Relaxed crystal structures

HfTi5Cr6C9 (Cm), relaxed in r2SCAN:
{"group": "Cm", "cell": {"a": 10.153, "b": 9.076, "c": 5.135, "beta": 106.87}, "sites": [["Hf", "2a", 0.3886, 0, 0.16], ["Ti", "4b", 0.3823, 0.335, 0.1334], ["Ti", "2a", 0.6183, 0, 0.8557], ["Ti", "4b", 0.6175, 0.3329, 0.8636], ["Cr", "2a", 0.1458, 0, 0.3462], ["Cr", "4b", 0.1501, 0.3342, 0.3441], ["Cr", "2a", 0.8517, 0, 0.6531], ["Cr", "4b", 0.8496, 0.3323, 0.6557], ["C", "2a", 0.9996, 0, 0.9979], ["C", "4b", 0.0018, 0.3297, 0.9942], ["C", "2a", 0.2429, 0, 0.7398], ["C", "4b", 0.2423, 0.3344, 0.7407], ["C", "2a", 0.7564, 0, 0.256], ["C", "4b", 0.7541, 0.3298, 0.2591]]}

TiTaCr2C3 (Cm), relaxed in PBEsol:
{"group": "Cm", "cell": {"a": 10.16, "b": 2.971, "c": 5.11, "beta": 108.72}, "sites": [["Ta", "2a", 0.384, 0, 0.143], ["Ti", "2a", 0.6113, 0, 0.8381], ["Cr", "2a", 0.1504, 0, 0.3315], ["Cr", "2a", 0.843, 0, 0.6481], ["C", "2a", 0.999, 0, 0.984], ["C", "2a", 0.2376, 0, 0.7337], ["C", "2a", 0.7527, 0, 0.2451]]}

TiCrFe2Sb2 (I-42d), relaxed in PBEsol:
{"group": "I-42d", "cell": {"a": 5.736, "c": 11.527}, "sites": [["Ti", "4a", 0, 0, 0], ["Cr", "4b", 0, 0, 0.5], ["Fe", "8d", 0.268, 0.25, 0.125], ["Sb", "8c", 0, 0, 0.2463]]}

Ti2CrCo3Sb3 (Imm2), relaxed in PBEsol:
{"group": "Imm2", "cell": {"a": 4.11, "b": 12.283, "c": 5.793}, "sites": [["Cr", "2a", 0, 0, 0], ["Ti", "4d", 0, 0.3333, 0.0062], ["Sb", "2a", 0, 0, 0.5009], ["Sb", "4d", 0, 0.3347, 0.5057], ["Co", "2b", 0, 0.5, 0.7555], ["Co", "4d", 0, 0.1656, 0.7559]]}

TiCrCo2Si2 (Pmn21), relaxed in PBEsol:
{"group": "Pmn2_1", "cell": {"a": 3.622, "b": 5.877, "c": 6.756}, "sites": [["Ti", "2a", 0, 0.7671, 0.675], ["Cr", "2a", 0, 0.278, 0.8052], ["Co", "2a", 0, 0.9017, 0.0463], ["Co", "2a", 0, 0.3915, 0.4253], ["Si", "2a", 0, 0.53, 0.1075], ["Si", "2a", 0, 0.0071, 0.3653]]}
